Relaxed crystal structures

Bi2NiSiS6 (I4/mcm), relaxed in r2SCAN+rVV10:
{"group": "I4/mcm", "cell": {"a": 6.749, "c": 18.401}, "sites": [["Bi", "8f", 0, 0, 0.1045], ["Ni", "4d", 0, 0.5, 0], ["Si", "4b", 0, 0.5, 0.25], ["S", "8h", 0.2345, 0.7345, 0], ["S", "16l", 0.1709, 0.6709, 0.3255]]}

Bi2NiSiS6 (Pnma), relaxed in r2SCAN+rVV10:
{"group": "Pbnm", "cell": {"a": 6.015, "b": 14.151, "c": 11.377}, "sites": [["Bi", "8d", 0.9584, 0.6187, 0.4363], ["Ni", "4c", 0.8875, 0.8715, 0.25], ["Si", "4c", 0.3364, 0.7367, 0.25], ["S", "4c", 0.6855, 0.7339, 0.25], ["S", "4c", 0.2519, 0.589, 0.25], ["S", "8d", 0.1652, 0.808, 0.1113], ["S", "8d", 0.7458, 0.9539, 0.0861]]}

Bi2NiSiS6 (P-1), relaxed in r2SCAN+rVV10:
{"group": "P-1", "cell": {"a": 6.323, "b": 7.733, "c": 9.094, "alpha": 88.46, "beta": 91.87, "gamma": 72.6}, "sites": [["Bi", "2i", 0.5217, 0.1666, 0.1805], ["Bi", "2i", 0.486, 0.6838, 0.2819], ["Ni", "1a", 0, 0, 0], ["Ni", "1c", 0, 0.5, 0], ["Si", "2i", 0.0629, 0.2434, 0.3755], ["S", "2i", 0.2685, 0.207, 0.9298], ["S", "2i", 0.2456, 0.6936, 0.9926], ["S", "2i", 0.1348, 1.0042, 0.2442], ["S", "2i", 0.1548, 0.4459, 0.2483], ["S", "2i", 0.257, 0.1552, 0.5672], ["S", "2i", 0.7186, 0.334, 0.4147]]}

Bi2NiS4 (C2/m), relaxed in r2SCAN+rVV10:
{"group": "C2/m", "cell": {"a": 12.123, "b": 3.833, "c": 14.659, "beta": 114.38}, "sites": [["Ni", "2a", 0, 0, 0], ["Ni", "2d", 0, 0.5, 0.5], ["Bi", "4i", 0.7918, 0, 0.1414], ["Bi", "4i", 0.1535, 0, 0.3679], ["S", "4i", 0.6113, 0, 0.9626], ["S", "4i", 0.1494, 0, 0.1647], ["S", "4i", 0.4851, 0, 0.3284], ["S", "4i", 0.145, 0, 0.5473]]}

Bi2NiSiS6 (P1), relaxed in r2SCAN+rVV10:
{"group": "P1", "cell": {"a": 11.867, "b": 7.638, "c": 20.659, "alpha": 94.27, "beta": 93.26, "gamma": 90.09}, "sites": [["Ni", "1a", 0, 0, 0], ["Ni", "1a", -0.0001, 0.5004, 0], ["Ni", "1a", 0.502, 0.2502, 0.0026], ["Ni", "1a", 0.5018, 0.7497, 0.0015], ["Ni", "1a", 0.2853, 0.069, 0.3371], ["Ni", "1a", 0.2858, 0.5685, 0.3363], ["Ni", "1a", 0.7846, 0.3203, 0.3389], ["Ni", "1a", 0.7841, 0.8193, 0.338], ["Bi", "1a", 0.2253, 0.2691, 0.0943], ["Bi", "1a", 0.2262, 0.7692, 0.0941], ["Bi", "1a", 0.7291, 0.0189, 0.096], ["Bi", "1a", 0.7293, 0.5194, 0.0957], ["Bi", "1a", 0.7755, 0.2321, 0.9107], ["Bi", "1a", 0.7741, 0.734, 0.9108], ["Bi", "1a", 0.2816, -0.019, 0.9097], ["Bi", "1a", 0.2801, 0.4796, 0.9105], ["Bi", "1a", 0.4923, 0.3011, 0.2476], ["Bi", "1a", 0.4921, 0.8014, 0.2477], ["Bi", "1a", 0.9916, 0.0514, 0.2492], ["Bi", "1a", 0.9913, 0.5514, 0.249], ["Bi", "1a", 0.0821, 0.3361, 0.4296], ["Bi", "1a", 0.0832, 0.8351, 0.4297], ["Bi", "1a", 0.5774, 0.0896, 0.4283], ["Bi", "1a", 0.5777, 0.5891, 0.429], ["S", "1a", 0.1271, 0.2457, 0.9778], ["S", "1a", 0.1276, 0.7449, 0.9777], ["S", "1a", 0.6279, -0.0044, 0.9805], ["S", "1a", 0.628, 0.4967, 0.9803], ["S", "1a", 0.8717, 0.2561, 0.0257], ["S", "1a", 0.8714, 0.7556, 0.0253], ["S", "1a", 0.3716, 0.0041, 0.0257], ["S", "1a", 0.3719, 0.5056, 0.0261], ["S", "1a", 0.0714, 0.0217, 0.1096], ["S", "1a", 0.0714, 0.522, 0.1097], ["S", "1a", 0.5745, 0.2721, 0.1111], ["S", "1a", 0.5738, 0.7722, 0.1107], ["S", "1a", 0.9245, -0.0213, 0.8913], ["S", "1a", 0.9225, 0.4803, 0.8909], ["S", "1a", 0.4322, 0.2279, 0.8944], ["S", "1a", 0.4299, 0.7267, 0.8914], ["S", "1a", 0.3367, 0.0458, 0.223], ["S", "1a", 0.3371, 0.5463, 0.2228], ["S", "1a", 0.8368, 0.2959, 0.225], ["S", "1a", 0.8365, 0.7963, 0.2246], ["S", "1a", 0.2344, 0.0912, 0.4476], ["S", "1a", 0.2368, 0.5887, 0.4459], ["S", "1a", 0.7299, 0.3437, 0.449], ["S", "1a", 0.7287, 0.843, 0.447], ["S", "1a", 0.4127, 0.3236, 0.363], ["S", "1a", 0.4129, 0.8253, 0.3632], ["S", "1a", 0.9139, 0.0744, 0.3653], ["S", "1a", 0.9131, 0.575, 0.3649], ["S", "1a", 0.1535, 0.3141, 0.3138], ["S", "1a", 0.154, 0.8138, 0.3139], ["S", "1a", 0.654, 0.0662, 0.3137], ["S", "1a", 0.6534, 0.5643, 0.3136], ["Si", "1a", 0.1355, 0.175, 0.7052], ["Si", "1a", 0.0448, 0.8842, 0.6348], ["Si", "1a", 0.3871, 0.4031, 0.7023], ["Si", "1a", 0.2965, 0.6562, 0.626], ["Si", "1a", 0.6351, 0.1746, 0.706], ["Si", "1a", 0.5452, 0.8838, 0.6328], ["Si", "1a", 0.8881, 0.4022, 0.7104], ["Si", "1a", 0.7972, 0.6557, 0.6344], ["S", "1a", 0.0738, 0.9346, 0.7372], ["S", "1a", 0.1071, 0.1242, 0.6027], ["S", "1a", 0.3236, 0.6579, 0.7294], ["S", "1a", 0.3596, 0.4009, 0.5989], ["S", "1a", 0.5673, 0.9357, 0.7359], ["S", "1a", 0.6135, 0.1224, 0.6029], ["S", "1a", 0.8245, 0.6566, 0.738], ["S", "1a", 0.8609, 0.4014, 0.6073], ["S", "1a", 0.1213, 0.6538, 0.593], ["S", "1a", 0.0606, 0.4051, 0.747], ["S", "1a", 0.3779, 0.8725, 0.5878], ["S", "1a", 0.3075, 0.1869, 0.742], ["S", "1a", 0.6243, 0.6476, 0.5974], ["S", "1a", 0.5576, 0.4088, 0.7432], ["S", "1a", 0.8748, 0.8723, 0.5951], ["S", "1a", 0.806, 0.1819, 0.7464]]}

Bi2NiSiS6 (P-1), relaxed in r2SCAN+rVV10:
{"group": "P-1", "cell": {"a": 6.271, "b": 7.665, "c": 10.087, "alpha": 79.42, "beta": 88.86, "gamma": 72.53}, "sites": [["Bi", "2i", 0.4519, 0.0944, 0.1936], ["Bi", "2i", 0.4616, 0.5754, 0.1911], ["Ni", "1a", 0, 0, 0], ["Ni", "1c", 0, 0.5, 0], ["Si", "2i", 0.9464, 0.8909, 0.4129], ["S", "2i", 0.253, 0.1895, 0.9545], ["S", "2i", 0.2612, 0.7, 0.9515], ["S", "2i", 0.1442, 0.9007, 0.2278], ["S", "2i", 0.1499, 0.4136, 0.2249], ["S", "2i", 0.722, 0.7496, 0.4123], ["S", "2i", 0.8123, 0.1841, 0.4224]]}

Bi2NiS4 (R-3m), relaxed in r2SCAN+rVV10:
{"group": "R-3m", "cell": {"a": 3.846, "c": 36.646}, "sites": [["Ni", "3a", 0, 0, 0], ["Bi", "6c", 0, 0, 0.4194], ["S", "6c", 0, 0, 0.1273], ["S", "6c", 0, 0, 0.3007]]}

Bi2NiSiS6 (P21/c), relaxed in r2SCAN+rVV10:
{"group": "P2_1/n", "cell": {"a": 6.229, "b": 13.343, "c": 11.193, "beta": 85.86}, "sites": [["Ni", "4e", 1.0423, 0.6209, 0.437], ["Bi", "4e", 1.0061, 0.6371, 0.06], ["Bi", "4e", 0.9372, 0.9149, 0.2172], ["Si", "4e", 0.4056, 0.7229, 0.2493], ["S", "4e", 0.7415, 0.7236, 0.2664], ["S", "4e", 0.2537, 0.5766, 0.2554], ["S", "4e", 0.3135, 0.7994, 0.0946], ["S", "4e", 0.2248, 0.7809, 0.4034], ["S", "4e", 0.7152, 0.9907, 0.0569], ["S", "4e", 0.763, 0.9831, 0.4232]]}

Bi2NiSiS6 (P-1), relaxed in r2SCAN+rVV10:
{"group": "P-1", "cell": {"a": 8.559, "b": 6.791, "c": 9.086, "alpha": 75.1, "beta": 105.53, "gamma": 83.95}, "sites": [["Ni", "1a", 0, 0, 0], ["Ni", "1e", 0.5, 0.5, 0], ["Si", "2i", 0.2244, 0.2774, 0.9357], ["Bi", "2i", 0.0647, 0.0341, 0.317], ["Bi", "2i", 0.5471, -0.0229, 0.2926], ["S", "2i", 0.3655, 0.819, 0.4687], ["S", "2i", 0.9115, 0.7803, 0.4576], ["S", "2i", 0.3472, 0.3591, 0.1455], ["S", "2i", 0.3428, 0.4412, 0.7841], ["S", "2i", 0.27, 0.9455, 0.0062], ["S", "2i", 0.9677, 0.3299, 0.8614]]}

Bi2NiSiS6 (P21/c), relaxed in r2SCAN+rVV10:
{"group": "P2_1/c", "cell": {"a": 6.505, "b": 11.282, "c": 12.909, "beta": 93.4}, "sites": [["Bi", "4e", 0.1816, 0.2032, 0.3722], ["Bi", "4e", 0.2921, 0.605, 0.5619], ["Ni", "4e", 0.2318, 0.6462, 0.8907], ["Si", "4e", 0.2815, 0.554, 0.2332], ["S", "4e", 0.0018, 0.7229, 0.4622], ["S", "4e", 0.0535, 0.5003, 0.1182], ["S", "4e", 0.2347, 0.7443, 0.2378], ["S", "4e", 0.2374, 0.0312, 0.8774], ["S", "4e", 0.4159, 0.0118, 0.3062], ["S", "4e", 0.4916, 0.2413, 0.5261]]}

Bi2CdS4 (C2/m), no spin, relaxed in r2SCAN+rVV10:
{"group": "C2/m", "cell": {"a": 13.031, "b": 3.976, "c": 14.703, "beta": 116.35}, "sites": [["Cd", "2a", 0, 0, 0], ["Cd", "2d", 0, 0.5, 0.5], ["Bi", "4i", 0.793, 0, 0.1414], ["Bi", "4i", 0.1525, 0, 0.3683], ["S", "4i", 0.6224, 0, 0.9573], ["S", "4i", 0.1709, 0, 0.1762], ["S", "4i", 0.4933, 0, 0.3172], ["S", "4i", 0.1633, 0, 0.5564]]}

Bi2NiSiS6 (P21/c), relaxed in r2SCAN+rVV10:
{"group": "P2_1/c", "cell": {"a": 9.826, "b": 11.623, "c": 7.854, "beta": 100.89}, "sites": [["Bi", "4e", 0.1601, 0.0808, 0.2199], ["Bi", "4e", 0.2755, 0.7224, 0.4475], ["Ni", "4e", 0.4439, 0.1031, 0.6133], ["Si", "4e", 0.1585, 0.052, 0.7616], ["S", "4e", 0.0196, 0.6206, 0.6503], ["S", "4e", 0.0942, 0.607, 0.1472], ["S", "4e", 0.2346, 0.1757, 0.6027], ["S", "4e", 0.3199, 0.0159, 0.9805], ["S", "4e", 0.361, 0.5368, 0.938], ["S", "4e", 0.4622, 0.7438, 0.2513]]}
